Relaxed structures from a DFT study of one Bi atom on free-standing monolayer InSe with one Se vacancy in the upper face

They can include metastable forms and reference structures, such as a clean host or a free molecule. Learned potentials proposed many of the starting structures, and made any amorphous part.

A slab (BiIn32Se31, net moment 1 μB), relaxed in r2SCAN+rVV10:
64
Lattice="16.0297 0 0 -8.0149 13.8821 0 0 0 19" pbc="T T F"
Se 5.976 10.719 6.308
Se 8.248 6.82 6.405
Se 3.817 6.883 6.49
Se 0.026 0.187 6.642
Se 3.999 0.07 6.826
Se -1.975 3.557 6.797
Se -1.986 10.477 6.814
Se 8.017 0.067 6.892
Se 12.066 0.06 6.922
Se 10.027 3.521 6.946
Se 2.036 3.559 6.923
Se -3.984 6.991 6.896
Se 0.036 7.042 6.908
In 6.033 8.158 6.88
Se 9.999 10.408 6.917
Se 2.043 10.467 6.928
Se 6.022 3.544 6.962
In 7.936 11.775 7.837
In -0.011 4.699 8.136
In 12.09 4.662 8.146
In 4.02 4.782 8.146
In 8.028 4.779 8.145
In 9.935 8.049 8.121
In 2.108 8.128 8.135
In -1.997 8.191 8.139
In -3.988 11.641 8.084
In -0.01 11.626 8.142
In 4.144 11.572 8.083
In 1.982 1.198 8.169
In 5.98 1.179 8.168
In 10.042 1.184 8.176
In 14.113 1.261 8.153
Bi 6.668 8.472 9.564
In 7.793 11.079 10.556
In 10.107 1.168 10.947
In 12.114 4.601 10.926
In -0.017 4.712 10.918
In -2.014 8.197 10.916
In -4.043 11.64 10.858
In -0.025 11.632 10.925
In 4.155 11.574 10.918
In 1.525 1.065 10.961
In 14.544 1.109 10.954
In 5.891 1.162 10.956
In 3.981 4.731 10.96
In 8.026 4.744 10.984
In 9.965 7.988 10.967
In 2.099 8.127 10.958
Se 9.907 10.432 11.981
Se 3.761 0.047 12.139
Se 12.277 0.062 12.057
Se 1.974 3.466 12.102
Se 2.061 10.495 12.125
Se 8.005 0.063 12.187
Se -1.929 3.454 12.208
Se 5.995 3.523 12.161
Se 10.051 3.502 12.171
Se -3.955 6.944 12.187
Se 0.01 7.05 12.163
In 5.961 8.071 12.214
Se -2.053 10.508 12.204
Se 3.74 6.829 12.644
Se 6.066 10.715 12.595
Se 8.237 6.809 12.692

A slab (BiIn32Se31, net moment 1 μB), relaxed in r2SCAN+rVV10:
64
Lattice="16.0297 0 0 -8.0149 13.8821 0 0 0 19" pbc="T T F"
Bi 6.806 11.618 6.057
Se 5.051 9.747 6.82
Se 0.229 0.32 7.288
Se -1.993 3.516 7.506
Se 10.052 3.479 7.521
Se -0.06 6.933 7.494
Se -4.013 6.974 7.54
Se 8.058 6.967 7.485
Se -2.029 10.441 7.521
Se 1.763 10.401 7.497
Se 4.105 13.832 7.455
Se 8.046 0.024 7.556
Se 4.097 0.052 7.578
Se 2.051 3.52 7.552
Se 6.034 3.498 7.566
Se 3.91 6.789 7.589
Se -5.9 10.494 7.555
In 5.967 8.073 8.649
In 3.936 11.425 8.577
In 8.03 11.785 8.617
In 14.175 1.151 8.665
In 10.11 1.138 8.759
In 2.112 1.238 8.845
In 0.018 4.645 8.8
In 8.053 4.655 8.795
In 12.044 4.653 8.797
In -2.01 8.138 8.806
In 1.927 8.086 8.765
In 10.027 8.175 8.79
In 6.083 1.204 8.862
In 4.018 4.554 8.918
In -3.944 11.625 8.861
In -0.095 11.607 8.855
In 4.083 11.548 11.38
In 8.09 11.993 11.449
In 14.376 1.039 11.477
In 10.11 1.175 11.549
In 1.994 8.115 11.542
In 6.075 8.214 11.454
In 1.764 1.036 11.62
In 12.074 4.619 11.58
In 0.031 4.651 11.587
In 8.044 4.652 11.588
In -1.98 8.141 11.599
In 10.023 8.186 11.568
In -3.952 11.624 11.634
In 0.002 11.607 11.624
In 6.013 1.197 11.652
In 4.017 4.566 11.681
Se 4.069 7.008 12.747
Se 6.156 10.573 12.669
Se 4.208 13.858 12.653
Se -1.933 3.361 12.787
Se 10.061 3.479 12.849
Se -4.005 6.97 12.834
Se 8.007 7.009 12.796
Se 2.097 10.459 12.762
Se -6.081 10.569 12.77
Se 8.086 0.048 12.871
Se 3.925 0.063 12.88
Se 1.953 3.392 12.895
Se 6.073 3.502 12.943
Se 0.02 6.961 12.876
Se -1.978 10.433 12.932

A slab (BiIn32Se31, net moment 1 μB), relaxed in r2SCAN+rVV10:
64
Lattice="16.0297 0 0 -8.0149 13.8821 0 0 0 19" pbc="T T F"
Se 6.007 3.463 6.702
Se 10.019 3.463 6.702
Se -4.001 6.941 6.702
Se -0.002 6.928 6.747
Se 3.997 6.94 6.702
Se 8.013 6.938 6.702
Se -2.013 10.41 6.748
Se 2.008 10.409 6.748
Se -0.003 13.866 6.701
Se -1.998 3.46 6.753
Se 1.995 3.46 6.756
Se -6.014 10.415 6.755
Se 6.01 10.414 6.754
Se -4.018 13.873 6.756
Se 4.013 13.873 6.752
Se 8.011 13.876 6.954
In 6.024 1.154 7.986
In 10.002 1.153 7.985
In -0.003 4.622 8.039
In 4.016 4.633 7.986
In 8.013 4.622 7.975
In 12.011 4.633 7.985
In -2.011 8.089 8.011
In 2.007 8.088 8.012
In 6.004 8.078 7.986
In 10.021 8.078 7.986
In -4.01 11.562 8.041
In -0.002 11.569 8.012
In 4.005 11.563 8.038
In 2.058 1.184 8.098
In 13.964 1.186 8.099
In 8.012 11.495 8.1
In 6.055 1.157 10.769
In 9.974 1.156 10.768
In -0.003 4.623 10.825
In 8.014 4.622 10.761
In 4.034 4.658 10.769
In 11.994 4.656 10.767
In -2.011 8.089 10.798
In 2.008 8.088 10.799
In 5.992 8.051 10.768
In 10.034 8.051 10.768
In -4.008 11.561 10.827
In -0.002 11.57 10.799
In 4.004 11.562 10.825
In 2.127 1.224 10.91
In 13.905 1.219 10.91
In 8.012 11.421 10.911
Se 6.019 3.47 12.044
Se 10.009 3.469 12.042
Se 8.013 6.925 12.043
Se -2.061 3.57 12.106
Se 2.058 3.572 12.106
Se -0.002 6.949 12.073
Se 4.006 6.935 12.081
Se 12.02 6.934 12.079
Se -5.949 10.304 12.107
Se 5.944 10.304 12.107
Se -1.994 10.399 12.074
Se 1.99 10.399 12.072
Se -3.888 13.871 12.106
Se -0.001 13.877 12.081
Se 3.887 13.871 12.106
Bi 8.016 13.876 12.299
